Relaxed structures: SrTa on amorphous HfO2

The learned potential PET-MAD made the oxide and the electrode by melting and quenching. DFT then relaxed the atoms toward forces of 0.1 eV/Å.

A periodic stack of oxide and electrode (Hf42O84Sr17Ta16), relaxed in r2SCAN:
159
Lattice="10.5 0 0 0 10.5 0 0 0 25.424" pbc="T T T"
O 2.872 8.005 0.188
Hf 1.193 0.957 0.538
Hf 4.976 5.562 0.454
O 9.385 0.8 0.591
O 7.441 9.278 0.633
Hf 7.95 3.699 0.7
O 9.32 7.401 0.716
Hf 3.987 2.701 1.035
O 7.081 5.504 0.959
O 0.569 9.378 1.085
O 5.324 0.894 1.17
Hf 1.078 7.328 1.292
O 1.906 2.999 1.45
O 5.33 7.383 1.361
Hf 4.146 9.214 1.433
Hf 7.379 7.478 1.508
O 2.684 0.048 1.696
O 9.626 3.384 2.042
O 7.255 2.355 2.092
O 4.559 4.513 2.155
Hf 9.015 1.404 2.55
O 0.864 5.612 2.524
O 0.567 1.174 2.594
O 2.668 7.977 2.733
O 4.144 2.206 3.022
O 0.11 8.012 3.097
O 7.783 10.45 3.122
Hf 0.854 3.545 3.245
O 5.055 9.649 3.242
Hf 1.213 9.772 3.194
Hf 5.927 1.046 3.294
O 7.582 7.784 3.422
O 8.063 5.309 4.005
Hf 4.515 3.881 4.117
Hf 9.938 6.409 4.139
O 2.583 4.534 4.243
Hf 2.873 6.646 4.275
O 8.985 2.049 4.502
O 4.953 5.866 4.497
O 2.583 10.097 4.638
O 10.2 10.12 4.564
O 6.318 2.917 4.661
O 10.245 4.46 4.754
O 1.266 2.289 4.937
Hf 8.178 9.41 4.878
Hf 6.809 6.512 5.043
O 6.574 0.24 5.308
O 1.152 6.634 5.308
Hf 4.676 9.466 5.261
Hf 8.232 3.719 5.45
O 9.003 7.555 5.522
O 3.544 7.846 5.623
Hf 2.795 1.239 5.767
O 6.41 8.35 5.828
Hf 10.118 1.21 6.037
O 3.978 2.954 6.07
Hf 5.671 1.734 6.358
O 7.164 5.201 6.468
Sr 1.28 4.368 6.635
O 8.884 10.248 6.715
Sr 0.693 8.575 6.786
O 4.314 0.162 6.894
O 9.629 2.974 6.92
O 1.319 0.612 7.015
Sr 6.886 9.277 8.151
Sr 5.602 4.751 8.344
Sr 8.626 2.45 9.13
Sr 9.54 6.228 10.157
Sr 2.731 0.474 10.259
Ta 5.734 1.776 10.492
Ta 6.494 7.071 10.804
Sr 3.171 6.608 10.989
Ta 5.714 9.328 11.248
Ta 6.643 4.405 11.486
Sr 8.996 9.608 11.806
Ta 4.225 3.289 12.139
Ta 7.233 2.049 12.515
Sr 0.332 3.472 12.695
Ta 5.066 0.609 13.089
Sr 6.239 7.136 14.008
Sr 2.163 9.009 14.063
Ta 3.104 1.892 14.372
Ta 3.136 4.707 14.409
Ta 5.672 3.466 14.461
Sr 9.062 1.204 15.173
Ta 5.532 1.124 15.922
Ta 1.568 3.376 16.083
Sr 9.931 6.014 16.236
Ta 4.658 5.321 16.513
Ta 2.142 0.802 16.781
Ta 6.723 3.702 17.019
Ta 3.983 2.827 17.152
Sr 3.844 8.328 17.294
Sr 7.312 8.918 17.778
Sr 9.873 2.363 18.43
O 3.776 5.922 18.432
Hf 1.921 5.142 18.635
O 1.281 0.469 18.681
O 0.502 6.728 18.749
Hf 0.933 8.955 18.944
O 9.384 9.518 19.037
O 6.841 3.783 19.098
O 4.241 2.849 19.235
Hf 5.725 5.795 19.195
O 5.57 7.857 19.222
Hf 6.055 1.746 19.511
O 1.385 3.265 19.558
Hf 2.673 1.68 19.669
O 2.867 8.92 19.653
O 9.72 4.518 20.02
O 6.513 10.253 20.044
O 8.248 1.648 20.061
Hf 9.527 6.672 20.377
Hf 4.71 9.266 20.436
O 7.515 5.868 20.489
Hf 8.517 10.127 20.681
O 2.127 5.261 20.789
O 4.151 0.767 20.881
Hf 7.97 3.814 20.939
O 0.351 8.25 20.86
O 4.965 5.779 21.197
O 8.11 8.128 21.243
O 6.375 2.594 21.415
Hf 0.709 3.846 21.453
O 1.865 2.04 21.704
O 10.037 0.143 21.909
O 9.473 2.94 22.187
O 9.923 5.819 22.161
Hf 6.652 6.809 22.204
O 5.25 8.408 22.172
Hf 3.305 5.445 22.39
Hf 0.925 9.146 22.569
O 7.196 4.718 22.725
O 2.411 7.307 22.749
O 4.101 3.469 22.825
Hf 3.393 1.437 22.904
O 2.836 9.906 22.936
O 1.627 4.401 23.193
Hf 6.026 3.176 23.297
O 5.374 1.194 23.527
Hf 9.512 1.466 23.587
Hf 3.84 8.243 23.792
O 10.23 8.164 23.769
O 8.168 10.363 23.804
O 4.777 6.353 23.879
O 7.638 7.09 23.917
Hf 9.446 6.269 24.066
O 0.471 0.001 24.203
O 7.683 2.317 24.501
O 0.408 2.435 24.681
O 2.959 1.647 24.905
Hf 6.491 0.321 24.962
O 9.42 4.505 25.007
O 4.999 9.438 24.972
O 0.845 6.162 25.122
Hf 1.251 4.207 25.161
Hf 9.368 9.333 25.241
O 5.662 3.613 25.363
O 3.243 4.587 25.405

A periodic stack of oxide and electrode (Hf42O84Sr17Ta16), relaxed in r2SCAN:
159
Lattice="10.5 0 0 0 10.5 0 0 0 26.3125" pbc="T T T"
Hf 3.282 4.52 0.01
Hf 8.462 9.378 0.11
Hf 6.014 1.808 0.298
O 10.093 8.139 0.458
O 2.142 0.297 0.631
O 7.511 5.688 0.677
Hf 5.681 6.779 0.658
O 4.662 0.328 1.159
O 1.72 5.417 1.226
O 6.956 8.498 1.236
O 9.806 4.595 1.346
O 1.91 8.244 1.253
O 7.245 0.673 1.461
O 2.784 2.947 1.544
O 0.065 2.128 1.603
O 5.754 3.103 1.716
O 4.298 5.435 1.695
O 4.459 8.189 1.756
O 9.369 10.05 2.017
Hf 2.926 6.841 2.312
Hf 2.921 0.946 2.445
Hf 0.224 8.636 2.41
Hf 8.847 1.434 2.515
Hf 1.102 3.776 2.461
Hf 8.311 5.376 2.512
Hf 5.907 9.737 2.517
O 9.135 7.132 2.915
O 6.359 5.875 2.959
O 8.298 3.35 3.175
Hf 4.967 4.203 3.213
O 1.503 10.138 3.17
O 1.105 6.995 3.472
O 2.852 4.524 3.698
O 4.143 10.238 3.661
O 1.829 2.057 3.855
O 7.029 0.416 4.048
O 4.591 2.356 4.146
O 5.904 8.401 4.061
O 0.275 4.519 4.272
O 3.462 7.074 4.342
O 9.578 1.336 4.425
O 10.14 9.03 4.483
O 8.267 5.485 4.851
Hf 6.384 6.657 4.947
Hf 9.638 7.1 4.895
Hf 0.989 0.28 5.133
Hf 8.971 3.519 5.122
O 5.411 4.87 5.103
Hf 1.937 5.869 5.086
Hf 4.106 8.877 5.245
Hf 8.453 10.073 5.264
Hf 3.001 2.921 5.434
Hf 5.887 1.445 5.643
O 8.023 8.042 5.701
O 2.268 9.388 5.95
O 7.467 2.648 6.012
O 0.563 6.779 6.237
O 1.938 1.566 6.385
O 2.69 4.636 6.432
O 5.179 7.394 6.399
O 4.983 10.281 6.425
O 10.021 10.415 6.602
O 4.52 2.502 6.763
Sr 4.823 4.906 7.563
Sr 6.5 8.836 7.888
Sr 0.6 8.506 7.997
Sr 3.395 0.724 8.107
Sr 8.845 1.56 8.053
Sr 7.92 5.367 10.33
Sr 0.732 2.944 11.235
Sr 4.299 7.944 11.223
Sr 8.423 9.611 11.696
Sr 5.234 1.558 11.828
Ta 4.682 4.847 12.993
Ta 2.106 5.63 12.998
Ta 9.822 6.442 13.08
Ta 6.872 6.781 13.409
Ta 7.333 4.118 13.592
Sr 1.505 9.623 13.587
Ta 2.596 2.838 13.908
Ta 6.033 9.267 14.251
Ta 0.154 4.106 14.404
Ta 4.192 7.213 14.608
Ta 8.739 8.297 14.846
Ta 5.015 2.838 14.936
Ta 0.659 6.645 15.328
Sr 8.234 1.364 15.538
Ta 2.918 4.839 15.493
Ta 8.535 5.589 15.593
Ta 5.766 5.17 15.723
Ta 6.479 7.67 16.216
Sr 3.601 0.018 16.984
Sr 0.536 3.809 18.113
Sr 3.225 6.923 18.294
Sr 9.378 7.693 18.337
Sr 5.12 3.592 18.691
O 3.378 9.133 19.179
O 1.086 7.512 19.493
O 9.654 2.874 19.798
O 9.714 5.604 19.884
O 2.865 3.577 19.989
Hf 1.455 9.505 20.07
O 9.649 9.717 20.11
O 4.649 1.349 20.157
O 4.391 5.865 20.31
O 6.186 8.51 20.366
O 7.658 0.814 20.484
O 6.847 3.472 20.461
Hf 2.6 1.718 20.771
Hf 4.463 9.815 20.789
Hf 9.681 1.206 20.872
Hf 8.673 4.26 20.993
Hf 0.327 6.743 21.209
Hf 7.887 9.4 21.385
Hf 6.212 1.892 21.47
O 1.026 0.619 21.572
Hf 3.405 4.655 21.637
Hf 5.666 6.881 21.553
O 7.306 5.776 21.742
O 9.155 7.769 21.84
O 1.202 8.457 21.936
O 1.761 5.629 22.125
O 6.09 10.444 22.248
O 3.567 0.705 22.346
O 9.223 2.656 22.317
O 4.214 8.56 22.449
O 4.556 3.116 22.529
O 9.805 5.278 22.532
O 2.042 3.09 22.641
O 8.798 0.117 22.751
O 4.772 5.619 22.925
O 6.822 8.033 22.883
Hf 2.366 9.601 23.033
O 6.833 2.511 23.334
Hf 8.415 6.763 23.459
Hf 0.82 4.379 23.714
Hf 3.283 1.906 23.972
Hf 5.767 4.212 24.009
Hf 8.532 1.631 24.085
Hf 5.83 9.425 24.059
O 1.617 0.689 24.258
O 7.535 5.141 24.332
O 4.082 10.416 24.676
O 10.021 3.084 24.822
O 2.124 5.431 24.84
O 8.169 8.151 24.917
O 2.111 8.431 24.863
O 10.084 5.899 24.957
O 6.953 0.243 25.109
O 4.674 2.794 25.245
O 2.053 3.009 25.308
O 5.178 8.175 25.517
O 9.558 0.525 25.611
O 5.094 5.268 25.629
O 7.624 2.824 25.837
Hf 8.793 4.521 25.881
Hf 1.192 6.984 25.933
Hf 0.814 1.456 25.968
Hf 3.468 9.126 26.309
